Relaxed structures: Fm-3m Au(100) on I-42m Ag2BaGeS4(001)

5 cells of Au(100) on 1 of Ag2BaGeS4(001), with [031] along [010]; the film is strained by +4.8% and +4.8% in the plane and −8.7% along its normal. The learned potential PET-MAD placed the film on the substrate, for up to three pairs of terminations. DFT then relaxed up to 6 Å on each side of the interface, with the rest of the substrate held and the rest of the film rigid, and the same atoms of each slab alone.

The interface (Ag12Au30Ba6Ge6S24), relaxed in r2SCAN+rVV10:
78
Lattice="6.8125 0 0 0 6.8125 0 0 0 48" pbc="T T F"
S 1.258 1.415 7.079
S 5.536 5.429 7.066
Ag 6.803 3.42 7.161
Ge 6.805 0.008 8.243
Ba 3.406 3.408 8.505
S 5.498 1.253 9.576
S 1.311 5.57 9.56
Ag 0 3.415 10.265
Ag 3.403 0 10.375
S 2.094 2.119 11.148
S 4.715 4.698 11.149
Ba 0 0 12.379
Ge 3.406 3.406 12.379
S 4.7 2.113 13.63
S 2.113 4.7 13.63
Ag 3.406 0 14.379
Ag 0 3.406 14.379
S 1.293 1.293 15.128
S 5.519 5.519 15.128
Ge 0 0 16.379
Ba 3.406 3.406 16.379
S 5.519 1.293 17.63
S 1.293 5.519 17.63
Ag 3.406 0 18.38
Ag 0 3.406 18.38
S 2.113 2.113 19.129
S 4.7 4.7 19.129
Ba 0 0 20.38
Ge 3.406 3.406 20.38
S 4.7 2.113 21.631
S 2.113 4.7 21.631
Ag 3.406 0 22.38
Ag 0 3.406 22.38
S 1.293 1.293 23.129
S 5.519 5.519 23.129
Ge 0 0 24.38
Ba 3.406 3.406 24.38
S 5.601 1.375 25.639
S 1.305 5.55 25.668
Ag 3.36 0.126 26.45
Ag 0.163 3.374 26.408
S 4.703 4.846 26.81
S 2.304 2.131 27.458
Ge 3.728 3.65 28.388
Ba 6.591 6.737 28.444
S 5.556 2.917 29.428
S 2.317 4.819 29.632
Ag 2.708 1.036 29.754
Au 4.866 1.7 31.435
Au 1.863 3.08 31.458
Au 6.217 4.724 31.484
Au 3.627 5.913 31.451
Au 0.686 0.457 31.61
Au 2.799 1.166 33.323
Au 4.1 3.825 33.312
Au 6.767 2.581 33.415
Au 1.471 5.178 33.376
Au 5.446 6.605 33.416
Au 0.728 0.466 35.211
Au 4.792 1.835 35.265
Au 2.074 3.16 35.253
Au 6.146 4.588 35.266
Au 3.417 5.91 35.251
Au 2.748 1.148 37.118
Au 0.023 2.511 37.118
Au 4.111 3.873 37.118
Au 1.386 5.236 37.118
Au 5.473 6.598 37.118
Au 0.704 0.469 39.024
Au 4.792 1.831 39.024
Au 2.067 3.194 39.024
Au 6.155 4.556 39.024
Au 3.43 5.919 39.024
Au 2.749 1.149 40.88
Au 0.024 2.511 40.88
Au 4.111 3.874 40.88
Au 1.386 5.236 40.88
Au 5.474 6.599 40.88

The strained slab of Fm-3m Au(100) alone (Au30), relaxed in r2SCAN+rVV10:
30
Lattice="6.8125 0 0 0 6.8125 0 0 0 23.04" pbc="T T F"
Au 0.711 0.455 6.903
Au 4.799 1.817 6.903
Au 2.074 3.18 6.903
Au 6.161 4.543 6.903
Au 3.436 5.905 6.903
Au 2.755 1.136 8.731
Au 0.03 2.499 8.731
Au 4.117 3.861 8.731
Au 1.392 5.224 8.731
Au 5.48 6.586 8.731
Au 0.711 0.455 10.606
Au 4.798 1.818 10.606
Au 2.073 3.18 10.606
Au 6.161 4.543 10.606
Au 3.436 5.905 10.606
Au 2.755 1.137 12.467
Au 0.03 2.499 12.467
Au 4.117 3.862 12.467
Au 1.392 5.224 12.467
Au 5.48 6.587 12.467
Au 0.711 0.457 14.374
Au 4.798 1.82 14.374
Au 2.073 3.182 14.374
Au 6.161 4.545 14.374
Au 3.436 5.907 14.374
Au 2.755 1.137 16.229
Au 0.03 2.5 16.229
Au 4.117 3.862 16.229
Au 1.393 5.225 16.229
Au 5.48 6.588 16.229
